Relaxed crystal structures

Co8H3 (Pbam), relaxed in r2SCAN:
{"group": "Pbam", "cell": {"a": 17.652, "b": 4.054, "c": 2.539}, "sites": [["H", "2a", 0, 0, 0], ["Co", "4g", 0.0847, 0.2475, 0], ["Co", "4g", 0.3306, 0.2577, 0], ["Co", "4h", 0.2106, 0.244, 0.5], ["Co", "4h", 0.4581, 0.2466, 0.5], ["H", "4h", 0.1258, 0.5038, 0.5]]}

Fe8H3 (Pbam), relaxed in PBEsol:
{"group": "Pbam", "cell": {"a": 17.376, "b": 3.981, "c": 2.476}, "sites": [["H", "2a", 0, 0, 0], ["Fe", "4g", 0.0842, 0.2608, 0], ["Fe", "4g", 0.3319, 0.2343, 0], ["Fe", "4h", 0.2115, 0.2492, 0.5], ["Fe", "4h", 0.4587, 0.2359, 0.5], ["H", "4h", 0.125, 0.9989, 0.5]]}
